Relaxed crystal structures

RbYbLuF6 (P3m1), relaxed in r2SCAN:
{"group": "P3m1", "cell": {"a": 3.939, "c": 10.747}, "sites": [["Lu", "1a", 0, 0, 0], ["Yb", "1b", "1/3", "2/3", 0.3152], ["Rb", "1c", "2/3", "1/3", 0.6493], ["F", "1a", 0, 0, 0.2004], ["F", "1a", 0, 0, 0.8075], ["F", "1b", "1/3", "2/3", 0.0508], ["F", "1b", "1/3", "2/3", 0.5175], ["F", "1c", "2/3", "1/3", 0.3389], ["F", "1c", "2/3", "1/3", 0.9653]]}

RbBaLuF6 (P-6), relaxed in r2SCAN:
{"group": "P-6", "cell": {"a": 6.622, "c": 3.609}, "sites": [["Lu", "1a", 0, 0, 0], ["Rb", "1d", "1/3", "2/3", 0.5], ["Ba", "1f", "2/3", "1/3", 0.5], ["F", "3j", 0.6698, 0.0313, 0], ["F", "3k", 0.2193, -0.0047, 0.5]]}

RbBaLuF6 (P-6), relaxed in HSE06:
{"group": "P-6", "cell": {"a": 6.652, "c": 3.639}, "sites": [["Lu", "1a", 0, 0, 0], ["Rb", "1d", "1/3", "2/3", 0.5], ["Ba", "1f", "2/3", "1/3", 0.5], ["F", "3j", 0.6719, 0.0355, 0], ["F", "3k", 0.219, -0.0053, 0.5]]}

RbLuF4 (P-6), relaxed in r2SCAN:
{"group": "P-6", "cell": {"a": 6.555, "c": 6.895}, "sites": [["Lu", "2g", 0, 0, 0.2456], ["Lu", "1e", "2/3", "1/3", 0], ["Rb", "1f", "2/3", "1/3", 0.5], ["Rb", "1c", "1/3", "2/3", 0], ["Rb", "1d", "1/3", "2/3", 0.5], ["F", "6l", 0.6601, 0.0658, 0.2088], ["F", "3j", 0.2213, -0.0114, 0], ["F", "3k", 0.2049, -0.0236, 0.5]]}

RbLuCdF6 (P-6), relaxed in r2SCAN:
{"group": "P-6", "cell": {"a": 6.409, "c": 3.37}, "sites": [["Lu", "1a", 0, 0, 0], ["Rb", "1d", "1/3", "2/3", 0.5], ["Cd", "1f", "2/3", "1/3", 0.5], ["F", "3j", 0.6545, 0.0647, 0], ["F", "3k", 0.2288, 0.0001, 0.5]]}

RbLuCdF6 (P-3), relaxed in r2SCAN:
{"group": "P-3", "cell": {"a": 6.084, "c": 8.055}, "sites": [["Lu", "2d", "1/3", "2/3", 0.1071], ["Rb", "2d", "1/3", "2/3", 0.6039], ["Cd", "2c", 0, 0, 0.1992], ["F", "6g", 0.1183, 0.3758, 0.3041], ["F", "6g", 0.3842, 0.308, 0.0879]]}

KLuCdF6 (P-6), relaxed in r2SCAN:
{"group": "P-6", "cell": {"a": 6.201, "c": 3.409}, "sites": [["Lu", "1a", 0, 0, 0], ["K", "1d", "1/3", "2/3", 0.5], ["Cd", "1f", "2/3", "1/3", 0.5], ["F", "3j", 0.6452, 0.0485, 0], ["F", "3k", 0.238, 0.0023, 0.5]]}

KLuCdF6 (P-3), relaxed in r2SCAN:
{"group": "P-3", "cell": {"a": 6.052, "c": 7.671}, "sites": [["Lu", "2d", "1/3", "2/3", 0.1124], ["K", "2d", "1/3", "2/3", 0.6073], ["Cd", "2c", 0, 0, 0.2147], ["F", "6g", 0.1104, 0.3781, 0.3193], ["F", "6g", 0.3835, 0.3085, 0.0941]]}

RbLuCdF6 (P-3), relaxed in PBEsol:
{"group": "P-3", "cell": {"a": 6.068, "c": 8.053}, "sites": [["Lu", "2d", "1/3", "2/3", 0.1072], ["Rb", "2d", "1/3", "2/3", 0.6044], ["Cd", "2c", 0, 0, 0.1989], ["F", "6g", 0.1173, 0.3761, 0.3041], ["F", "6g", 0.3844, 0.3092, 0.0882]]}

RbBaLuF6 (P-6), relaxed in PBEsol:
{"group": "P-6", "cell": {"a": 6.583, "c": 3.598}, "sites": [["Lu", "1a", 0, 0, 0], ["Rb", "1d", "1/3", "2/3", 0.5], ["Ba", "1f", "2/3", "1/3", 0.5], ["F", "3j", 0.6696, 0.0333, 0], ["F", "3k", 0.2201, -0.005, 0.5]]}

RbLuHgF6 (P-6), relaxed in r2SCAN:
{"group": "P-6", "cell": {"a": 6.465, "c": 3.401}, "sites": [["Lu", "1a", 0, 0, 0], ["Rb", "1d", "1/3", "2/3", 0.5], ["Hg", "1f", "2/3", "1/3", 0.5], ["F", "3j", 0.6585, 0.0585, 0], ["F", "3k", 0.2242, -0.0041, 0.5]]}

RbLuCdF6 (Imma), relaxed in r2SCAN:
{"group": "Imma", "cell": {"a": 7.803, "b": 8.116, "c": 11.657}, "sites": [["Lu", "4a", 0, 0, 0], ["Cd", "4c", 0.25, 0.25, 0.25], ["Rb", "4e", 0, 0.25, 0.5603], ["F", "4e", 0, 0.25, 0.9413], ["F", "4e", 0, 0.25, 0.3288], ["F", "16j", 0.2002, 0.0545, 0.1168]]}

RbLuCdF6 (P-3), relaxed in r2SCAN:
{"group": "P-3", "cell": {"a": 5.949, "c": 8.66}, "sites": [["Cd", "2d", "1/3", "2/3", 0.1062], ["Rb", "2d", "1/3", "2/3", 0.5962], ["Lu", "2c", 0, 0, 0.2103], ["F", "6g", 0.118, 0.3476, 0.3293], ["F", "6g", 0.3602, 0.294, 0.0969]]}
